Relaxed structures: P63/mmc Ru(0001) on Pnma Sr2Si(010)

12 cells of Ru(0001) on 1 of Sr2Si(010), with [1-210] along [100]; the film is strained by +2.2% and −0.1% in the plane and −0.4% along its normal. The learned potential PET-MAD placed the film on the substrate, for up to three pairs of terminations. DFT then relaxed up to 6 Å on each side of the interface, with the rest of the substrate held and the rest of the film rigid, and the same atoms of each slab alone.

The interface (Ru72Si18Sr36), relaxed in r2SCAN+rVV10:
126
Lattice="8.0908 0 0 0 9.5599 0 0 0 48" pbc="T T F"
Sr 3.051 1.131 7.019
Sr 7.102 3.64 7.024
Si 6.085 0.848 7.622
Si 2.04 3.92 7.627
Sr 3.794 6.456 7.74
Sr 7.84 7.873 7.746
Sr 0.202 1.669 9.935
Sr 4.249 3.104 9.937
Si 6.105 5.738 9.864
Si 2.057 8.595 9.873
Sr 1.167 5.484 10.067
Sr 5.208 8.851 10.065
Sr 2.816 0.744 12.574
Si 6.04 0.981 12.574
Si 1.994 3.799 12.574
Sr 6.861 4.036 12.574
Sr 3.891 6.456 12.574
Sr 7.936 7.883 12.574
Sr 0.155 1.676 15.134
Sr 4.2 3.103 15.134
Sr 1.23 5.524 15.134
Si 6.096 5.761 15.134
Si 2.051 8.579 15.134
Sr 5.275 8.816 15.134
Sr 2.816 0.744 17.695
Si 6.04 0.981 17.695
Si 1.994 3.799 17.695
Sr 6.861 4.036 17.695
Sr 3.891 6.456 17.695
Sr 7.936 7.883 17.695
Sr 0.155 1.676 20.255
Sr 4.2 3.103 20.255
Sr 1.23 5.524 20.255
Si 6.096 5.761 20.255
Si 2.051 8.579 20.255
Sr 5.275 8.816 20.255
Sr 2.816 0.744 22.815
Si 6.04 0.981 22.815
Si 1.994 3.799 22.815
Sr 6.861 4.036 22.815
Sr 3.891 6.456 22.815
Sr 7.936 7.883 22.815
Sr 0.159 1.59 25.101
Sr 4.2 3.196 25.114
Si 6.067 5.763 25.342
Si 2.021 8.578 25.341
Sr 1.171 5.466 25.461
Sr 5.219 8.879 25.463
Sr 3.925 6.674 27.871
Sr 7.961 7.651 27.873
Sr 2.614 1.189 27.958
Sr 6.656 3.541 27.961
Si 5.775 0.407 28.607
Si 1.745 4.381 28.559
Ru 4.485 1.22 30.523
Ru 7.218 1.179 30.472
Ru 0.474 3.598 30.507
Ru 3.16 3.625 30.463
Ru 1.788 5.992 30.468
Ru 5.84 8.335 30.455
Ru 1.763 1.172 30.627
Ru 5.817 3.658 30.634
Ru 4.549 5.956 30.606
Ru 7.151 5.964 30.555
Ru 0.5 8.411 30.608
Ru 3.108 8.397 30.55
Ru 0.436 0.398 32.635
Ru 3.163 0.391 32.612
Ru 5.849 0.385 32.567
Ru 1.81 2.808 32.595
Ru 4.496 2.78 32.615
Ru 7.196 2.759 32.592
Ru 0.45 5.175 32.579
Ru 3.135 5.171 32.583
Ru 5.857 5.188 32.637
Ru 1.809 7.556 32.599
Ru 4.488 7.576 32.595
Ru 7.191 7.562 32.587
Ru 1.803 1.209 34.707
Ru 4.505 1.196 34.706
Ru 7.184 1.2 34.709
Ru 0.447 3.593 34.7
Ru 3.151 3.594 34.706
Ru 5.848 3.582 34.713
Ru 1.798 5.975 34.698
Ru 4.487 5.988 34.71
Ru 7.207 5.985 34.713
Ru 0.449 8.361 34.715
Ru 3.153 8.368 34.724
Ru 5.845 8.376 34.704
Ru 0.452 0.389 36.855
Ru 3.148 0.389 36.855
Ru 5.845 0.389 36.855
Ru 1.8 2.779 36.855
Ru 4.497 2.779 36.855
Ru 7.194 2.779 36.855
Ru 0.452 5.169 36.855
Ru 3.148 5.169 36.855
Ru 5.845 5.169 36.855
Ru 1.8 7.559 36.855
Ru 4.497 7.559 36.855
Ru 7.194 7.559 36.855
Ru 1.8 1.192 38.995
Ru 4.497 1.192 38.995
Ru 7.194 1.192 38.995
Ru 0.451 3.582 38.995
Ru 3.148 3.582 38.995
Ru 5.845 3.582 38.995
Ru 1.8 5.972 38.995
Ru 4.497 5.972 38.995
Ru 7.194 5.972 38.995
Ru 0.451 8.362 38.995
Ru 3.148 8.362 38.995
Ru 5.845 8.362 38.995
Ru 0.452 0.382 41.037
Ru 3.149 0.382 41.037
Ru 5.846 0.382 41.037
Ru 1.801 2.772 41.037
Ru 4.498 2.772 41.037
Ru 7.194 2.772 41.037
Ru 0.452 5.162 41.037
Ru 3.149 5.162 41.037
Ru 5.846 5.162 41.037
Ru 1.801 7.552 41.037
Ru 4.498 7.552 41.037
Ru 7.194 7.552 41.037

The strained slab of P63/mmc Ru(0001) alone (Ru72), relaxed in r2SCAN+rVV10:
72
Lattice="8.0908 0 0 0 9.5599 0 0 0 24" pbc="T T F"
Ru 1.795 1.2 6.76
Ru 4.492 1.2 6.76
Ru 7.189 1.2 6.76
Ru 0.447 3.59 6.76
Ru 3.144 3.59 6.76
Ru 5.841 3.59 6.76
Ru 1.795 5.98 6.76
Ru 4.492 5.98 6.76
Ru 7.189 5.98 6.76
Ru 0.447 8.37 6.76
Ru 3.144 8.37 6.76
Ru 5.841 8.37 6.76
Ru 0.447 0.389 8.789
Ru 3.144 0.389 8.789
Ru 5.841 0.389 8.789
Ru 1.795 2.779 8.789
Ru 4.492 2.779 8.789
Ru 7.189 2.779 8.789
Ru 0.447 5.169 8.789
Ru 3.144 5.169 8.789
Ru 5.841 5.169 8.789
Ru 1.795 7.559 8.789
Ru 4.492 7.559 8.789
Ru 7.189 7.559 8.789
Ru 1.795 1.203 10.912
Ru 4.492 1.203 10.912
Ru 7.189 1.203 10.912
Ru 0.447 3.593 10.912
Ru 3.144 3.593 10.912
Ru 5.841 3.593 10.912
Ru 1.795 5.983 10.912
Ru 4.492 5.983 10.912
Ru 7.189 5.983 10.912
Ru 0.447 8.373 10.912
Ru 3.144 8.373 10.912
Ru 5.841 8.373 10.912
Ru 0.447 0.393 13.052
Ru 3.144 0.393 13.052
Ru 5.841 0.393 13.052
Ru 1.795 2.783 13.052
Ru 4.492 2.783 13.052
Ru 7.189 2.783 13.052
Ru 0.447 5.173 13.052
Ru 3.144 5.173 13.052
Ru 5.841 5.173 13.052
Ru 1.795 7.563 13.052
Ru 4.492 7.563 13.052
Ru 7.189 7.563 13.052
Ru 1.795 1.196 15.192
Ru 4.492 1.196 15.192
Ru 7.189 1.196 15.192
Ru 0.447 3.586 15.192
Ru 3.144 3.586 15.192
Ru 5.84 3.586 15.192
Ru 1.795 5.976 15.192
Ru 4.492 5.976 15.192
Ru 7.189 5.976 15.192
Ru 0.447 8.366 15.192
Ru 3.144 8.366 15.192
Ru 5.84 8.366 15.192
Ru 0.448 0.385 17.234
Ru 3.144 0.385 17.234
Ru 5.841 0.385 17.234
Ru 1.796 2.775 17.234
Ru 4.493 2.775 17.234
Ru 7.19 2.775 17.234
Ru 0.448 5.165 17.234
Ru 3.144 5.165 17.234
Ru 5.841 5.165 17.234
Ru 1.796 7.555 17.234
Ru 4.493 7.555 17.234
Ru 7.19 7.555 17.234
